Relaxed structures from a DFT study of Cu(CF3C(O)CC(CF3)O)(hfac) adsorbed on Cu(111)

They can include metastable forms and reference structures, such as a clean host or a free molecule. Learned potentials proposed many of the starting structures, and made any amorphous part.

A slab (C10Cu101F12HO4), relaxed in rev-vdW-DF2 with the first 50 atoms held:
128
Lattice="12.7551 0 0 -6.3776 11.0463 0 0 0 25" pbc="T T F"
Cu 1.275 0.736 6
Cu 3.826 0.736 6
Cu 6.378 0.736 6
Cu 8.929 0.736 6
Cu 11.48 0.736 6
Cu 0 2.946 6
Cu 2.551 2.946 6
Cu 5.102 2.946 6
Cu 7.653 2.946 6
Cu 10.204 2.946 6
Cu -1.276 5.155 6
Cu 1.275 5.155 6
Cu 3.826 5.155 6
Cu 6.378 5.155 6
Cu 8.929 5.155 6
Cu -2.551 7.364 6
Cu 0 7.364 6
Cu 2.551 7.364 6
Cu 5.102 7.364 6
Cu 7.653 7.364 6
Cu -3.827 9.573 6
Cu -1.276 9.573 6
Cu 1.275 9.573 6
Cu 3.826 9.573 6
Cu 6.378 9.573 6
Cu 0 0 8.083
Cu 2.551 0 8.083
Cu 5.102 0 8.083
Cu 7.653 0 8.083
Cu 10.204 0 8.083
Cu -1.276 2.209 8.083
Cu 1.276 2.209 8.083
Cu 3.826 2.209 8.083
Cu 6.378 2.209 8.083
Cu 8.929 2.209 8.083
Cu -2.551 4.418 8.083
Cu 0 4.418 8.083
Cu 2.551 4.418 8.083
Cu 5.102 4.418 8.083
Cu 7.653 4.418 8.083
Cu -3.827 6.628 8.083
Cu -1.276 6.628 8.083
Cu 1.275 6.628 8.083
Cu 3.826 6.628 8.083
Cu 6.378 6.628 8.083
Cu -5.102 8.837 8.083
Cu -2.551 8.837 8.083
Cu 0 8.837 8.083
Cu 2.551 8.837 8.083
Cu 5.102 8.837 8.083
Cu 0.001 1.465 10.14
Cu 2.543 1.463 10.138
Cu 5.09 1.477 10.14
Cu 7.649 1.479 10.147
Cu 10.21 1.474 10.132
Cu 3.815 3.689 10.147
Cu 6.371 3.687 10.149
Cu 8.924 3.688 10.141
Cu 5.095 5.895 10.149
Cu 7.649 5.895 10.148
Cu 6.372 8.1 10.146
Cu -5.104 10.3 10.147
Cu -2.553 10.303 10.143
Cu 5.099 10.305 10.14
Cu -1.271 3.695 10.153
Cu 1.27 3.687 10.153
Cu -2.544 5.894 10.161
Cu 0.011 5.895 10.188
Cu 2.528 5.904 10.187
Cu -3.819 8.096 10.156
Cu -1.252 8.086 10.173
Cu 1.272 8.119 10.173
Cu 3.808 8.095 10.167
Cu 0.003 10.309 10.161
Cu 2.538 10.311 10.164
Cu 1.268 0.718 12.211
Cu 3.82 0.728 12.21
Cu 11.473 0.728 12.202
Cu 6.35 0.797 12.184
Cu 8.945 0.792 12.186
Cu -0.029 2.89 12.189
Cu 2.566 2.887 12.184
Cu 5.094 2.959 12.213
Cu 7.643 2.969 12.212
Cu 10.188 2.951 12.179
Cu 1.258 5.038 12.233
Cu -1.307 5.141 12.239
Cu 3.845 5.152 12.198
Cu 6.37 5.166 12.218
Cu 8.903 5.159 12.206
Cu -2.552 7.369 12.226
Cu 5.092 7.371 12.216
Cu 7.641 7.368 12.201
Cu -3.84 9.574 12.215
Cu -1.314 9.586 12.187
Cu 3.849 9.595 12.203
Cu 6.374 9.573 12.208
Cu 1.285 9.678 12.249
Cu 0.067 7.374 12.262
Cu 2.551 7.422 12.262
O 1.704 5.143 14.164
C 0.881 7.387 14.205
O 0.896 9.775 14.229
Cu -1.098 6.832 14.306
C 1.684 6.314 14.666
C 0.784 8.68 14.837
O -1.256 4.861 14.889
O -2.806 7.339 15.1
F 7.318 7.999 15.212
F -1.218 2.287 15.331
F 3.936 5.972 15.35
F 9.358 2.29 15.512
C -2.297 4.427 15.458
C -3.617 6.511 15.62
C 9.286 5.13 15.788
C 2.752 6.477 15.776
C 10.496 2.935 15.883
F 2.972 7.77 16.113
C 7.85 7.177 16.153
H 8.476 4.58 16.262
C 0.338 8.871 16.314
F -0.885 9.452 16.33
F 6.898 6.283 16.495
F 2.396 5.804 16.886
F 0.244 7.698 16.983
F 1.184 9.674 16.979
F 10.602 2.834 17.227
F 8.132 7.926 17.239

A slab (C10Cu101F12HO4), relaxed in rev-vdW-DF2 with the first 50 atoms held:
128
Lattice="12.7551 0 0 -6.3776 11.0463 0 0 0 25" pbc="T T F"
Cu 1.275 0.736 6
Cu 3.826 0.736 6
Cu 6.378 0.736 6
Cu 8.929 0.736 6
Cu 11.48 0.736 6
Cu 0 2.946 6
Cu 2.551 2.946 6
Cu 5.102 2.946 6
Cu 7.653 2.946 6
Cu 10.204 2.946 6
Cu -1.276 5.155 6
Cu 1.275 5.155 6
Cu 3.826 5.155 6
Cu 6.378 5.155 6
Cu 8.929 5.155 6
Cu -2.551 7.364 6
Cu 0 7.364 6
Cu 2.551 7.364 6
Cu 5.102 7.364 6
Cu 7.653 7.364 6
Cu -3.827 9.573 6
Cu -1.276 9.573 6
Cu 1.275 9.573 6
Cu 3.826 9.573 6
Cu 6.378 9.573 6
Cu 0 0 8.083
Cu 2.551 0 8.083
Cu 5.102 0 8.083
Cu 7.653 0 8.083
Cu 10.204 0 8.083
Cu -1.276 2.209 8.083
Cu 1.276 2.209 8.083
Cu 3.826 2.209 8.083
Cu 6.378 2.209 8.083
Cu 8.929 2.209 8.083
Cu -2.551 4.418 8.083
Cu 0 4.418 8.083
Cu 2.551 4.418 8.083
Cu 5.102 4.418 8.083
Cu 7.653 4.418 8.083
Cu -3.827 6.628 8.083
Cu -1.276 6.628 8.083
Cu 1.275 6.628 8.083
Cu 3.826 6.628 8.083
Cu 6.378 6.628 8.083
Cu -5.102 8.837 8.083
Cu -2.551 8.837 8.083
Cu 0 8.837 8.083
Cu 2.551 8.837 8.083
Cu 5.102 8.837 8.083
Cu 10.202 1.47 10.149
Cu 6.376 3.677 10.134
Cu 8.932 3.673 10.142
Cu -2.554 5.877 10.135
Cu -0.01 5.899 10.139
Cu 2.554 5.904 10.142
Cu 5.111 5.896 10.138
Cu 7.661 5.881 10.136
Cu -1.284 8.105 10.14
Cu 1.27 8.111 10.149
Cu 3.827 8.106 10.148
Cu 6.382 8.099 10.141
Cu 5.101 10.311 10.142
Cu 0.023 1.468 10.197
Cu 2.534 1.488 10.168
Cu 5.076 1.46 10.171
Cu 7.635 1.47 10.164
Cu -1.257 3.666 10.171
Cu 1.271 3.686 10.161
Cu 3.815 3.689 10.151
Cu -3.829 8.104 10.156
Cu -5.09 10.306 10.179
Cu -2.573 10.314 10.173
Cu -0.006 10.325 10.158
Cu 2.546 10.314 10.152
Cu 3.75 0.733 12.235
Cu 8.911 0.744 12.209
Cu 11.462 0.72 12.202
Cu 10.2 2.942 12.211
Cu 5.12 2.979 12.176
Cu 7.658 2.958 12.202
Cu 2.603 3.077 12.207
Cu 8.931 5.139 12.212
Cu -1.275 5.156 12.208
Cu 1.268 5.25 12.17
Cu 3.846 5.226 12.193
Cu 6.383 5.154 12.192
Cu -2.532 7.308 12.18
Cu 7.625 7.313 12.189
Cu -0.006 7.387 12.214
Cu 2.547 7.404 12.213
Cu 5.096 7.374 12.208
Cu 6.332 9.539 12.197
Cu -1.256 9.562 12.182
Cu 1.266 9.593 12.218
Cu 3.808 9.582 12.212
Cu 1.265 0.632 12.281
Cu 6.334 0.752 12.268
Cu -0.011 2.965 12.263
Cu -3.835 9.458 12.258
O 1.493 2.855 13.9
C 2.684 0.784 14.143
Cu 4.535 1.655 14.296
O -3.481 9.451 14.262
C 1.639 1.676 14.442
C -3.477 10.571 14.825
O 6.332 1.243 15.004
O 4.511 3.536 15.04
F -0.673 1.723 15.052
F 8.909 0.615 15.192
F 4.314 6.119 15.417
C 0.56 1.38 15.5
C 7.08 2.127 15.529
C 5.543 4.064 15.538
F 6.476 6.276 15.689
F 0.512 0.07 15.84
C 6.802 3.477 15.765
C 8.448 1.59 16.009
C 5.38 5.536 15.996
F 9.39 2.559 16.064
H 7.582 4.094 16.205
C -3.03 10.507 16.311
F -1.747 10.082 16.373
F 0.796 2.098 16.615
F 3.279 0.667 16.919
F -3.787 9.639 17.003
F 8.323 1.061 17.247
F 5.211 5.592 17.338

A slab (C10Cu101F12HO4), relaxed in rev-vdW-DF2 with the first 50 atoms held:
128
Lattice="12.7551 0 0 -6.3776 11.0463 0 0 0 25" pbc="T T F"
Cu 1.275 0.736 6
Cu 3.826 0.736 6
Cu 6.378 0.736 6
Cu 8.929 0.736 6
Cu 11.48 0.736 6
Cu 0 2.946 6
Cu 2.551 2.946 6
Cu 5.102 2.946 6
Cu 7.653 2.946 6
Cu 10.204 2.946 6
Cu -1.276 5.155 6
Cu 1.275 5.155 6
Cu 3.826 5.155 6
Cu 6.378 5.155 6
Cu 8.929 5.155 6
Cu -2.551 7.364 6
Cu 0 7.364 6
Cu 2.551 7.364 6
Cu 5.102 7.364 6
Cu 7.653 7.364 6
Cu -3.827 9.573 6
Cu -1.276 9.573 6
Cu 1.275 9.573 6
Cu 3.826 9.573 6
Cu 6.378 9.573 6
Cu 0 0 8.083
Cu 2.551 0 8.083
Cu 5.102 0 8.083
Cu 7.653 0 8.083
Cu 10.204 0 8.083
Cu -1.276 2.209 8.083
Cu 1.276 2.209 8.083
Cu 3.826 2.209 8.083
Cu 6.378 2.209 8.083
Cu 8.929 2.209 8.083
Cu -2.551 4.418 8.083
Cu 0 4.418 8.083
Cu 2.551 4.418 8.083
Cu 5.102 4.418 8.083
Cu 7.653 4.418 8.083
Cu -3.827 6.628 8.083
Cu -1.276 6.628 8.083
Cu 1.275 6.628 8.083
Cu 3.826 6.628 8.083
Cu 6.378 6.628 8.083
Cu -5.102 8.837 8.083
Cu -2.551 8.837 8.083
Cu 0 8.837 8.083
Cu 2.551 8.837 8.083
Cu 5.102 8.837 8.083
Cu 10.206 1.472 10.149
Cu -1.276 3.678 10.146
Cu 6.368 3.669 10.149
Cu 8.927 3.673 10.145
Cu -2.557 5.883 10.137
Cu -0.011 5.897 10.141
Cu 2.549 5.899 10.146
Cu 5.106 5.896 10.136
Cu 7.659 5.883 10.133
Cu -1.284 8.108 10.144
Cu 1.27 8.106 10.149
Cu 3.825 8.106 10.148
Cu 6.38 8.104 10.142
Cu -0.005 10.319 10.149
Cu 5.101 10.313 10.145
Cu 0.021 1.463 10.178
Cu 2.542 1.492 10.177
Cu 5.074 1.464 10.181
Cu 7.641 1.469 10.156
Cu 1.278 3.686 10.158
Cu 3.821 3.684 10.166
Cu -3.827 8.109 10.157
Cu -5.087 10.308 10.177
Cu -2.569 10.321 10.176
Cu 2.547 10.312 10.151
Cu 6.362 0.736 12.232
Cu 8.927 0.74 12.203
Cu 11.478 0.732 12.217
Cu 7.665 2.947 12.209
Cu 10.199 2.942 12.217
Cu -0.029 2.955 12.196
Cu 5.121 2.964 12.232
Cu 2.56 3.068 12.221
Cu -1.28 5.149 12.209
Cu 8.927 5.14 12.209
Cu 1.251 5.225 12.185
Cu 3.844 5.221 12.189
Cu 6.382 5.155 12.177
Cu -2.532 7.314 12.182
Cu 7.626 7.319 12.184
Cu -0.006 7.381 12.215
Cu 2.547 7.393 12.214
Cu 5.098 7.378 12.206
Cu -1.251 9.567 12.186
Cu 1.276 9.582 12.214
Cu 3.818 9.581 12.21
Cu 6.344 9.558 12.2
Cu 1.267 0.694 12.271
Cu 3.748 0.741 12.262
Cu -3.844 9.481 12.254
O 2.083 2.984 14.15
C 2.91 0.741 14.197
O -3.472 9.399 14.236
Cu 4.887 1.311 14.313
C 2.103 1.812 14.653
C -3.365 10.498 14.838
O 5.03 3.28 14.899
O 6.606 0.819 15.095
F 9.208 0.127 15.23
F -0.15 2.153 15.335
F 4.969 5.854 15.339
C 6.069 3.725 15.461
F 7.148 5.873 15.519
C 7.413 1.655 15.608
C 1.035 1.651 15.763
C 7.252 3.035 15.779
C 6.017 5.215 15.889
F 0.816 0.358 16.102
C 8.712 1.005 16.136
H 8.061 3.593 16.247
F -1.694 9.743 16.337
C -2.92 10.318 16.316
F 9.68 1.909 16.399
F 1.389 2.327 16.871
F 3.546 0.45 16.978
F -3.763 9.515 16.985
F 5.91 5.312 17.234
F 8.457 0.322 17.273

A slab (C10Cu101F12HO4), relaxed in rev-vdW-DF2 with the first 50 atoms held:
128
Lattice="12.7551 0 0 -6.3776 11.0463 0 0 0 25" pbc="T T F"
Cu 1.275 0.736 6
Cu 3.826 0.736 6
Cu 6.378 0.736 6
Cu 8.929 0.736 6
Cu 11.48 0.736 6
Cu 0 2.946 6
Cu 2.551 2.946 6
Cu 5.102 2.946 6
Cu 7.653 2.946 6
Cu 10.204 2.946 6
Cu -1.276 5.155 6
Cu 1.275 5.155 6
Cu 3.826 5.155 6
Cu 6.378 5.155 6
Cu 8.929 5.155 6
Cu -2.551 7.364 6
Cu 0 7.364 6
Cu 2.551 7.364 6
Cu 5.102 7.364 6
Cu 7.653 7.364 6
Cu -3.827 9.573 6
Cu -1.276 9.573 6
Cu 1.275 9.573 6
Cu 3.826 9.573 6
Cu 6.378 9.573 6
Cu 0 0 8.083
Cu 2.551 0 8.083
Cu 5.102 0 8.083
Cu 7.653 0 8.083
Cu 10.204 0 8.083
Cu -1.276 2.209 8.083
Cu 1.276 2.209 8.083
Cu 3.826 2.209 8.083
Cu 6.378 2.209 8.083
Cu 8.929 2.209 8.083
Cu -2.551 4.418 8.083
Cu 0 4.418 8.083
Cu 2.551 4.418 8.083
Cu 5.102 4.418 8.083
Cu 7.653 4.418 8.083
Cu -3.827 6.628 8.083
Cu -1.276 6.628 8.083
Cu 1.275 6.628 8.083
Cu 3.826 6.628 8.083
Cu 6.378 6.628 8.083
Cu -5.102 8.837 8.083
Cu -2.551 8.837 8.083
Cu 0 8.837 8.083
Cu 2.551 8.837 8.083
Cu 5.102 8.837 8.083
Cu -0.009 1.462 10.139
Cu 2.535 1.481 10.142
Cu 5.088 1.49 10.13
Cu 7.669 1.479 10.13
Cu -1.278 3.686 10.146
Cu 1.266 3.687 10.142
Cu 6.375 3.69 10.149
Cu 8.934 3.692 10.135
Cu 2.542 5.895 10.147
Cu 7.653 5.904 10.144
Cu 6.378 8.102 10.15
Cu -5.103 10.304 10.146
Cu -0.007 10.308 10.146
Cu 2.552 10.306 10.141
Cu 10.198 1.454 10.151
Cu 3.817 3.693 10.15
Cu -2.535 5.912 10.193
Cu -0.018 5.894 10.181
Cu 5.097 5.898 10.152
Cu -3.796 8.095 10.188
Cu -1.273 8.115 10.198
Cu 1.241 8.083 10.187
Cu 3.813 8.098 10.151
Cu -2.543 10.313 10.166
Cu 5.098 10.298 10.151
Cu 6.365 0.834 12.121
Cu 1.266 0.732 12.211
Cu 11.471 0.717 12.201
Cu 3.793 0.799 12.195
Cu 0.024 2.896 12.179
Cu 10.169 2.894 12.165
Cu 2.546 2.96 12.217
Cu 5.086 2.987 12.207
Cu 7.649 2.972 12.197
Cu -1.258 5.034 12.229
Cu 1.3 5.135 12.207
Cu 3.824 5.172 12.219
Cu 6.37 5.177 12.212
Cu 8.893 5.157 12.174
Cu 2.538 7.356 12.219
Cu 5.098 7.371 12.216
Cu 7.655 7.378 12.216
Cu -3.853 9.61 12.215
Cu 1.308 9.575 12.173
Cu 3.829 9.56 12.216
Cu 6.371 9.571 12.219
Cu -1.282 9.704 12.237
Cu 8.901 0.725 12.256
Cu -0.031 7.309 12.323
Cu -2.539 7.445 12.34
C -1.322 7.359 14.044
O -1.732 5.012 14.186
O -0.711 9.648 14.239
Cu 0.847 10.95 14.233
C -1.801 6.18 14.671
C -0.75 8.439 14.712
O 9.007 0.322 14.919
F 11.49 1.771 15.046
O 6.306 1.457 15.2
F 5.891 4.366 15.315
F 8.766 5.948 15.534
C 9.233 1.325 15.677
C 6.972 2.313 15.84
F 1.375 8.554 15.751
C -2.718 6.251 15.919
C 0.065 8.272 16.006
C 10.712 1.415 16.112
C 8.354 2.312 16.119
C 6.135 3.513 16.352
F 11.153 0.219 16.547
F 0.019 7.022 16.508
F -2.752 7.47 16.494
H 8.754 3.111 16.737
F 4.948 3.104 16.831
F -2.35 5.35 16.849
F -0.35 9.13 16.958
F 10.925 2.321 17.084
F 6.76 4.219 17.317
